Relaxed structures from a DFT study of gaseous MoCl5(SMe); name: pentachloro(methanethiolato)molybdenum

They can include metastable forms and fragments. An ion may have rearranged or come apart. Learned potentials proposed many of the starting structures.

The neutral form of MoCl5(SMe) (1 C, 5 Cl, 3 H, 1 Mo and 1 S atoms, singlet), relaxed in ωB97X-D3(BJ):
11
pbc="F F F"
Mo 0.694 -0.54 1.192
Cl 1.577 1.495 1.591
Cl 1.797 -2.281 2.021
Cl -0.92 -2.003 0.256
Cl 1.875 -0.544 -0.78
Cl -0.603 -0.252 3.058
C -0.858 0.842 -1.612
S -1.2 0.654 0.13
H 0.024 1.472 -1.736
H -0.654 -0.138 -2.041
H -1.732 1.294 -2.079

The cation of MoCl5(SMe) (1 C, 5 Cl, 3 H, 1 Mo and 1 S atoms, charge +1, doublet), relaxed in ωB97X-D3(BJ):
11
pbc="F F F"
Mo 0.917 -0.357 1.312
Cl 2.47 0.804 2.324
Cl 1.497 -2.381 1.79
Cl -1.358 -1.604 0.137
Cl 1.913 0.093 -0.653
Cl -0.556 0.244 2.902
C -0.953 0.643 -1.718
S -1.143 0.386 0.039
H -0.561 1.659 -1.819
H -0.273 -0.075 -2.164
H -1.953 0.588 -2.15

The anion of MoCl5(SMe) (1 C, 5 Cl, 3 H, 1 Mo and 1 S atoms, charge -1, doublet), relaxed in ωB97X-D3(BJ):
11
pbc="F F F"
Mo 0.155 -0.31 1.223
Cl 1.619 1.085 2.359
Cl 0.597 -2.059 2.757
Cl -1.136 -1.906 0.088
Cl 1.973 -0.859 -0.145
Cl -1.577 0.415 2.596
C -0.293 0.687 -1.913
S -0.652 1.25 -0.246
H 0.783 0.583 -2.051
H -0.758 -0.292 -2.05
H -0.711 1.405 -2.619

The neutral form of MoCl4(SMe) (1 C, 4 Cl, 3 H, 1 Mo and 1 S atoms, doublet), relaxed in ωB97X-D3(BJ):
10
pbc="F F F"
Mo 0.999 -1.043 0.259
Cl 2.015 -1.682 -1.621
Cl 1.737 1.109 -0.067
Cl 0.178 -3.157 0.579
Cl 1.725 -0.971 2.368
C -1.337 1.298 -0.331
S -1.125 -0.465 -0.001
H -0.954 1.887 0.499
H -0.825 1.575 -1.249
H -2.412 1.449 -0.437

The cation of MoCl4(SMe) (1 C, 4 Cl, 3 H, 1 Mo and 1 S atoms, charge +1, triplet), relaxed in ωB97X-D3(BJ):
10
pbc="F F F"
Mo 0.427 -1.362 1.043
Cl 2.09 0.845 -0.913
Cl 0.71 0.271 2.485
Cl -1.612 -2.149 0.803
Cl 2.118 -2.665 0.55
C -0.847 1.134 -0.762
S 0.375 -0.161 -1.006
H -1.811 0.622 -0.724
H -0.65 1.677 0.16
H -0.802 1.787 -1.634

The anion of MoCl4(SMe) (1 C, 4 Cl, 3 H, 1 Mo and 1 S atoms, charge -1, triplet), relaxed in ωB97X-D3(BJ):
10
pbc="F F F"
Mo 0.792 -1.151 0.378
Cl 1.868 0.61 -0.831
Cl 2.194 -0.773 2.145
Cl -0.318 -2.88 1.58
Cl 1.202 -2.578 -1.363
C -1.135 1.483 -0.453
S -1.214 -0.111 0.405
H -0.414 2.14 0.03
H -0.84 1.342 -1.49
H -2.135 1.918 -0.401
